Relaxed structures from a DFT study of a free-standing (110) film of 4 cation layers cut from rutile (P42/mnm) TiO2; at -2% biaxial strain, bare

They can include metastable forms, forms that only their symmetry keeps from distorting, and reference structures, such as a clean host or a free molecule. Many lattices were held, and may come from another functional. Learned potentials proposed many of the starting structures, and made any amorphous part.

A bulk crystal (TiO2), relaxed in r2SCAN+rVV10 with the lattice of the film's plane held:
{"group": "Cmmm", "cell": {"a": 6.353, "b": 6.53, "c": 2.892}, "sites": [["O", "4h", 0.1966, 0, 0.5], ["O", "4i", 0, 0.3029, 0], ["Ti", "2a", 0, 0, 0], ["Ti", "2c", 0, 0.5, 0.5]]}

A film (16 O and 8 Ti atoms), relaxed in r2SCAN+rVV10:
24
Lattice="2.8916 0 0 0 6.3529 0 0 0 26.7" pbc="T T F"
O 2.891 3.156 6.996
Ti 1.445 3.159 8.077
O 1.445 1.19 8.262
O 1.445 5.131 8.252
Ti 2.891 6.335 8.652
O 2.891 3.165 9.593
O 2.891 6.338 10.434
Ti 2.891 3.166 11.395
O 1.445 1.91 11.65
O 1.445 4.42 11.653
Ti 1.445 6.343 11.885
O 2.891 6.344 13.037
O 2.891 3.164 13.663
Ti 1.445 3.166 14.815
O 1.445 5.087 15.044
O 1.445 1.245 15.052
Ti 2.891 6.341 15.305
O 2.891 3.17 16.266
O 2.891 6.334 17.107
Ti 2.891 3.163 18.048
O 1.445 1.955 18.435
O 1.445 4.367 18.451
Ti 1.445 6.338 18.623
O 2.891 6.344 19.704
